Relaxed structures from a DFT study of these cases:
- atomic H on the Al/Ir-terminated IrAl(110) surface; 2.0 H atoms/nm²
- subsurface interstitial H under the Al/Ir-terminated IrAl(110) surface; 2.0 H atoms/nm²
- inward diffusion of H at the Al/Ir-terminated IrAl(110) surface; 2.0 H atoms/nm²
- outward diffusion of H at the Al/Ir-terminated IrAl(110) surface; 2.0 H atoms/nm²
- the transition state for diffusion of H into the Al/Ir-terminated IrAl(110) surface; 2.0 H atoms/nm²

They can include metastable forms, forms that only their symmetry keeps from distorting, and reference structures, such as a clean host or a free molecule. Many lattices were held, and may come from another functional. Learned potentials proposed many of the starting structures, and made any amorphous part.

A slab (24 Al, 1 H and 24 Ir atoms), relaxed in rev-vdW-DF2 with the first 16 atoms held:
49
Lattice="7.3646 0 0 -2.4549 6.9434 0 0 0 24.1" pbc="T T F"
Al 3.682 0 5.5
Ir 6.137 0.868 5.5
Al 1.227 1.736 5.5
Ir 3.682 2.604 5.5
Al -1.227 3.472 5.5
Ir 1.227 4.34 5.5
Al 3.682 5.207 5.5
Ir -1.227 6.075 5.5
Al 0 0 7.626
Ir 2.455 0.868 7.626
Al 4.91 1.736 7.626
Ir 0 2.604 7.626
Al 2.455 3.472 7.626
Ir 4.91 4.34 7.626
Al 0 5.207 7.626
Ir 2.455 6.075 7.626
Al 3.683 0.002 9.738
Al 1.229 1.737 9.739
Al -1.226 3.473 9.738
Al 3.683 5.209 9.738
Ir -1.227 6.076 9.75
Ir 6.139 0.87 9.753
Ir 3.685 2.606 9.751
Ir 1.229 4.342 9.753
Ir 2.457 0.87 11.847
Al 0.004 0.002 11.891
Al 4.91 1.737 11.891
Ir 0 2.608 11.863
Al 2.456 3.472 11.891
Ir 4.912 4.341 11.863
Al 0.001 5.212 11.891
Ir 2.459 6.077 11.863
Ir 3.662 2.574 13.945
Ir -1.203 6.109 13.947
Ir 6.138 0.868 13.953
Al 1.209 1.75 14.047
Al 6.123 3.484 14.031
Ir 1.228 4.34 13.953
Al 3.698 5.198 14.032
Al 1.247 6.93 14.047
Ir -0.035 2.628 16.032
Ir 4.908 4.338 16.028
Ir 2.489 6.051 16.033
Ir 2.452 0.864 16.101
Al 4.892 1.737 16.27
Al 2.462 3.456 16.271
Al -0.011 5.222 16.282
Al -2.438 6.938 16.283
H 2.507 0.944 17.724

A slab (24 Al, 1 H and 24 Ir atoms), relaxed in rev-vdW-DF2 with the first 16 atoms held:
49
Lattice="7.3646 0 0 -2.4549 6.9434 0 0 0 24.1" pbc="T T F"
Al 3.682 0 5.5
Ir 6.137 0.868 5.5
Al 1.227 1.736 5.5
Ir 3.682 2.604 5.5
Al -1.227 3.472 5.5
Ir 1.227 4.34 5.5
Al 3.682 5.207 5.5
Ir -1.227 6.075 5.5
Al 0 0 7.626
Ir 2.455 0.868 7.626
Al 4.91 1.736 7.626
Ir 0 2.604 7.626
Al 2.455 3.472 7.626
Ir 4.91 4.34 7.626
Al 0 5.207 7.626
Ir 2.455 6.075 7.626
Al 3.682 0.001 9.738
Al 1.228 1.736 9.737
Al -1.227 3.472 9.738
Al 3.683 5.208 9.738
Ir 6.137 0.867 9.753
Ir 3.683 2.605 9.753
Ir 1.229 4.341 9.753
Ir -1.228 6.075 9.753
Al 0.001 0.001 11.897
Ir 2.455 0.869 11.857
Al 4.911 1.736 11.891
Ir 0.002 2.604 11.857
Al 2.455 3.471 11.895
Ir 4.909 4.341 11.863
Al 0.001 5.209 11.891
Ir 2.457 6.075 11.863
Al 3.682 0.002 14.033
Ir 6.14 0.878 13.954
Al 1.226 1.734 14.045
Ir 3.676 2.596 13.953
Al -1.226 3.472 14.033
Ir 1.223 4.331 13.953
Al 3.685 5.211 14.039
Ir -1.219 6.082 13.954
Ir 4.928 4.322 16.031
Ir 2.431 6.088 16.031
Ir 2.427 0.869 16.081
Ir 0.009 2.579 16.081
Al 2.492 3.525 16.221
Al 4.876 6.896 16.25
Al 4.904 1.732 16.322
Al -0.002 5.201 16.322
H 1.394 1.974 17.156

A slab (24 Al, 1 H and 24 Ir atoms), relaxed in rev-vdW-DF2 with the first 16 atoms held:
49
Lattice="7.3646 0 0 -2.4549 6.9434 0 0 0 24.1" pbc="T T F"
Al 3.682 0 5.5
Ir 6.137 0.868 5.5
Al 1.227 1.736 5.5
Ir 3.682 2.604 5.5
Al -1.227 3.472 5.5
Ir 1.227 4.34 5.5
Al 3.682 5.207 5.5
Ir -1.227 6.075 5.5
Al 0 0 7.626
Ir 2.455 0.868 7.626
Al 4.91 1.736 7.626
Ir 0 2.604 7.626
Al 2.455 3.472 7.626
Ir 4.91 4.34 7.626
Al 0 5.207 7.626
Ir 2.455 6.075 7.626
Al 1.227 1.736 9.741
Al -1.227 3.473 9.742
Al 3.682 5.207 9.741
Al 1.226 6.942 9.743
Ir 6.132 0.871 9.754
Ir 3.687 2.6 9.754
Ir 1.228 4.339 9.75
Ir -1.228 6.076 9.75
Al 7.352 0.01 11.869
Ir 2.454 0.861 11.869
Al 4.91 1.737 11.897
Ir 0.002 2.611 11.868
Al 2.469 3.463 11.869
Ir 4.916 4.344 11.868
Al 0 5.207 11.885
Ir 2.449 6.073 11.869
Ir 6.143 0.867 13.952
Ir 3.679 2.609 13.952
Ir 1.282 4.299 13.951
Ir -1.283 6.113 13.95
Al 3.71 0.039 14.062
Al 1.229 1.735 14.08
Al 6.118 3.444 14.065
Al 3.682 5.209 14.08
H 0.045 5.27 14.644
Ir 2.46 0.844 16.07
Ir -0.005 2.628 16.07
Ir 4.934 4.343 16.07
Ir 2.431 6.072 16.07
Al 7.349 0.01 16.333
Al 4.909 1.736 16.312
Al 2.471 3.46 16.333
Al -0.003 5.203 16.679

A slab (24 Al, 1 H and 24 Ir atoms), relaxed in rev-vdW-DF2 with the first 16 atoms held:
49
Lattice="7.3646 0 0 -2.4549 6.9434 0 0 0 24.1" pbc="T T F"
Al 3.682 0 5.5
Ir 6.137 0.868 5.5
Al 1.227 1.736 5.5
Ir 3.682 2.604 5.5
Al -1.227 3.472 5.5
Ir 1.227 4.34 5.5
Al 3.682 5.207 5.5
Ir -1.227 6.075 5.5
Al 0 0 7.626
Ir 2.455 0.868 7.626
Al 4.91 1.736 7.626
Ir 0 2.604 7.626
Al 2.455 3.472 7.626
Ir 4.91 4.34 7.626
Al 0 5.207 7.626
Ir 2.455 6.075 7.626
Al 1.236 1.724 9.717
Al 6.123 3.476 9.717
Ir 1.236 4.352 9.737
Al 3.678 5.203 9.748
Al 1.225 6.937 9.748
Ir 6.132 0.861 9.77
Ir 3.679 2.596 9.76
Ir -1.234 6.07 9.76
Ir 0.038 2.658 11.768
Ir 2.428 0.864 11.878
Al 4.885 1.71 11.903
Al 2.474 3.467 11.908
Ir 4.916 4.313 11.878
Al -0.011 5.224 11.908
Ir 2.446 6.063 11.886
Al 4.894 6.912 11.904
H -0.489 1.912 13.193
Ir 3.687 2.558 13.977
Ir 1.195 4.293 13.95
Ir -1.273 6.065 13.977
Ir 6.056 0.753 14.069
Al 1.276 1.703 14.124
Al 6.09 3.506 14.124
Al 3.647 5.136 14.09
Al 1.172 6.886 14.09
Ir 2.438 0.817 16.103
Ir -0.036 2.553 16.069
Ir 4.867 4.307 16.103
Ir 2.402 6 16.093
Al 4.877 1.694 16.371
Al 2.414 3.424 16.353
Al -0.032 5.154 16.353
Al 4.881 6.898 16.37

A slab (24 Al, 1 H and 24 Ir atoms), relaxed in rev-vdW-DF2 with the first 16 atoms held:
49
Lattice="7.3646 0 0 -2.4549 6.9434 0 0 0 24.1" pbc="T T F"
Al 3.682 0 5.5
Ir 6.137 0.868 5.5
Al 1.227 1.736 5.5
Ir 3.682 2.604 5.5
Al -1.227 3.472 5.5
Ir 1.227 4.34 5.5
Al 3.682 5.207 5.5
Ir -1.227 6.075 5.5
Al 0 0 7.626
Ir 2.455 0.868 7.626
Al 4.91 1.736 7.626
Ir 0 2.604 7.626
Al 2.455 3.472 7.626
Ir 4.91 4.34 7.626
Al 0 5.207 7.626
Ir 2.455 6.075 7.626
Al 3.682 0 9.743
Al 1.246 1.723 9.716
Al -1.228 3.471 9.723
Al 3.664 5.221 9.716
Ir 6.139 0.876 9.767
Ir 3.69 2.608 9.767
Ir 1.22 4.335 9.767
Ir -1.229 6.067 9.767
Al 0 -0.001 11.916
Ir 2.463 0.863 11.876
Al 4.888 1.704 11.912
Ir 0.093 2.537 11.861
Al 2.455 3.471 11.916
Ir 4.816 4.405 11.861
Al 0.025 5.242 11.911
Ir 2.447 6.081 11.876
H -1.215 3.489 12.314
Ir 6.147 0.881 13.97
Ir 3.692 2.616 13.97
Ir 1.218 4.327 13.971
Ir -1.236 6.062 13.971
Al 3.683 0 14.079
Al 1.239 1.728 14.103
Al 3.672 5.215 14.103
Al -1.228 3.471 14.23
Ir 2.465 0.861 16.078
Ir 0.03 2.583 16.124
Ir 4.882 4.36 16.124
Ir 2.445 6.082 16.078
Al 0 0 16.355
Al 4.912 1.738 16.352
Al 2.455 3.471 16.355
Al -0.002 5.205 16.352

A slab (24 Al, 1 H and 24 Ir atoms), relaxed in rev-vdW-DF2 with the first 16 atoms held:
49
Lattice="7.3646 0 0 -2.4549 6.9434 0 0 0 24.1" pbc="T T F"
Al 3.682 0 5.5
Ir 6.137 0.868 5.5
Al 1.227 1.736 5.5
Ir 3.682 2.604 5.5
Al -1.227 3.472 5.5
Ir 1.227 4.34 5.5
Al 3.682 5.207 5.5
Ir -1.227 6.075 5.5
Al 0 0 7.626
Ir 2.455 0.868 7.626
Al 4.91 1.736 7.626
Ir 0 2.604 7.626
Al 2.455 3.472 7.626
Ir 4.91 4.34 7.626
Al 0 5.207 7.626
Ir 2.455 6.075 7.626
Al 3.682 0.003 9.739
Ir 6.137 0.871 9.749
Al 1.23 1.737 9.739
Al -1.227 3.473 9.739
Ir 1.23 4.34 9.749
Al 3.683 5.208 9.739
Ir 3.683 2.605 9.754
Ir -1.227 6.076 9.75
Al 7.356 0.009 11.88
Ir 2.457 0.871 11.861
Al 4.911 1.736 11.898
Ir 0.003 2.607 11.856
Al 2.454 3.473 11.898
Ir 4.909 4.338 11.858
Al 0.011 5.203 11.88
Ir 2.456 6.08 11.856
Ir 6.145 0.873 13.95
Ir -1.214 6.094 13.899
Ir 3.684 2.606 13.956
Al -1.215 3.467 14.036
Ir 1.23 4.349 13.95
Al 3.675 5.217 14.036
Al 3.691 0.003 14.06
Al 1.229 1.744 14.06
H -1.479 5.718 15.66
Ir 4.907 4.335 16.037
Ir 2.438 0.842 16.059
Ir 0.009 2.635 16.054
Ir 2.483 6.094 16.054
Al 4.886 1.75 16.29
Al 2.477 3.453 16.29
Al 7.248 0.144 16.488
Al 0.175 5.145 16.488
